Relaxed structures: CuIn2AsTe2

One point defect at a time was put into CuIn2AsTe2: As vacancy; Te-on-As antisite; Cu-on-In antisite. The perfect cell has 30 atoms. Its lattice was held, and the atoms relaxed.

A neutral As vacancy in CuIn2AsTe2 (I-4m2), 30-atom cell, relaxed in r2SCAN (VASP):
{"group": "I-4", "cell": {"a": 9.8, "c": 18.573}, "sites": [["As", "8g", 0.109, 0.1977, 0.2495], ["Cu", "2a", 0, 0, 0], ["Cu", "8g", 0.1052, 0.7015, 0.4999], ["In", "4e", 0, 0, 0.3307], ["In", "8g", 0.0889, 0.67, 0.8196], ["In", "8g", 0.0971, 0.7027, 0.1695], ["Te", "4f", 0, 0.5, 0.074], ["Te", "8g", 0.0932, 0.2025, 0.9235], ["Te", "8g", 0.0964, 0.2039, 0.5746]]}

A neutral As vacancy in CuIn2AsTe2 (I-4m2), 30-atom cell, relaxed in PBEsol (Quantum ESPRESSO):
{"group": "I-4", "cell": {"a": 9.749, "c": 18.433}, "sites": [["As", "8g", 0.1127, 0.1964, 0.2487], ["Cu", "2a", 0, 0, 0], ["Cu", "8g", 0.1056, 0.7016, 0.4991], ["In", "4e", 0, 0, 0.3305], ["In", "8g", 0.0862, 0.6635, 0.8195], ["In", "8g", 0.0965, 0.7038, 0.1697], ["Te", "4f", 0, 0.5, 0.0734], ["Te", "8g", 0.0925, 0.203, 0.9244], ["Te", "8g", 0.0957, 0.2041, 0.5737]]}

A neutral Te-on-As antisite in CuIn2AsTe2 (I-4m2), 30-atom cell, relaxed in r2SCAN (VASP):
{"group": "I-4", "cell": {"a": 9.8, "c": 18.573}, "sites": [["As", "8g", 0.0951, 0.2014, 0.251], ["Cu", "2a", 0, 0, 0], ["Cu", "8g", 0.099, 0.6993, 0.4995], ["In", "4e", 0, 0, 0.331], ["In", "8g", 0.101, 0.6982, 0.1691], ["In", "8g", 0.1086, 0.719, 0.8378], ["Te", "2d", 0, 0.5, 0.75], ["Te", "4f", 0, 0.5, 0.0733], ["Te", "8g", 0.0989, 0.1976, 0.5719], ["Te", "8g", 0.104, 0.1987, 0.9282]]}

A neutral Te-on-As antisite in CuIn2AsTe2 (I-4m2), 30-atom cell, relaxed in PBEsol (Quantum ESPRESSO):
{"group": "I-4", "cell": {"a": 9.749, "c": 18.433}, "sites": [["As", "8g", 0.0955, 0.2014, 0.2512], ["Cu", "2a", 0, 0, 0], ["Cu", "8g", 0.099, 0.6991, 0.4993], ["In", "4e", 0, 0, 0.3313], ["In", "8g", 0.1006, 0.6987, 0.1688], ["In", "8g", 0.1083, 0.7183, 0.838], ["Te", "2d", 0, 0.5, 0.75], ["Te", "4f", 0, 0.5, 0.0727], ["Te", "8g", 0.0987, 0.1976, 0.5711], ["Te", "8g", 0.104, 0.1987, 0.929]]}

A neutral Cu-on-In antisite in CuIn2AsTe2 (I-4m2), 30-atom cell, relaxed in r2SCAN (VASP):
30
Lattice="4.3826 8.7653 0 8.7653 -4.3826 0 2.1913 -6.574 -9.2865" pbc="T T T"
Cu 6.574 -6.574 -9.274
Te 10.957 -8.765 -7.924
Te 6.563 -4.37 -7.926
Te 10.949 -4.389 -7.913
Te 6.581 0.006 -7.913
Te 10.968 -0.012 -7.926
In 4.384 -4.456 -6.093
In 8.748 -4.448 -6.085
In 4.383 0 -6.13
In 8.783 0.065 -6.085
In 13.146 0.073 -6.093
As 8.765 -2.191 -4.653
As 4.371 -2.209 -4.639
As 4.394 2.209 -4.639
As 8.553 -6.574 -4.498
As 8.978 2.191 -4.498
In 2.111 -2.182 -3.21
In 6.655 2.182 -3.21
In 6.574 -2.252 -3.115
In 10.956 -2.131 -3.115
Cu 10.957 2.191 -3.126
Te 10.955 0.157 -1.481
Te 10.958 4.225 -1.481
Te 2.181 0.002 -1.382
Te 6.584 -0.002 -1.382
Te 6.574 4.383 -1.389
Cu 4.337 4.394 -0.056
Cu 8.811 4.372 -0.056
Cu 8.817 -0.002 -0.038
Cu 13.096 4.384 -0.038

A neutral Cu-on-In antisite in CuIn2AsTe2 (I-4m2), 30-atom cell, relaxed in PBEsol (Quantum ESPRESSO):
30
Lattice="4.3597 8.7194 0 8.7194 -4.3597 0 2.1799 -6.5395 -9.2165" pbc="T T T"
Cu 6.54 -6.54 -9.205
Te 10.899 -8.719 -7.882
Te 10.89 -4.368 -7.873
Te 6.527 -4.345 -7.887
Te 6.549 0.008 -7.873
Te 10.911 -0.015 -7.887
In 4.361 -4.437 -6.054
In 4.36 0 -6.092
In 13.078 0.077 -6.054
In 8.702 -4.429 -6.047
In 8.737 0.069 -6.047
As 4.348 -2.2 -4.605
As 8.719 -2.18 -4.621
As 4.371 2.2 -4.605
As 8.488 -6.539 -4.453
As 8.95 2.18 -4.453
In 2.096 -2.17 -3.185
In 6.623 2.17 -3.185
In 6.541 -2.239 -3.085
In 10.898 -2.121 -3.085
Cu 10.899 2.18 -3.083
Te 10.895 0.164 -1.455
Te 10.903 4.195 -1.455
Te 2.17 0 -1.354
Te 6.549 0 -1.354
Te 6.54 4.36 -1.363
Cu 8.761 4.344 -0.055
Cu 4.318 4.375 -0.055
Cu 8.673 -4.356 -0.035
Cu 8.766 -0.004 -0.035
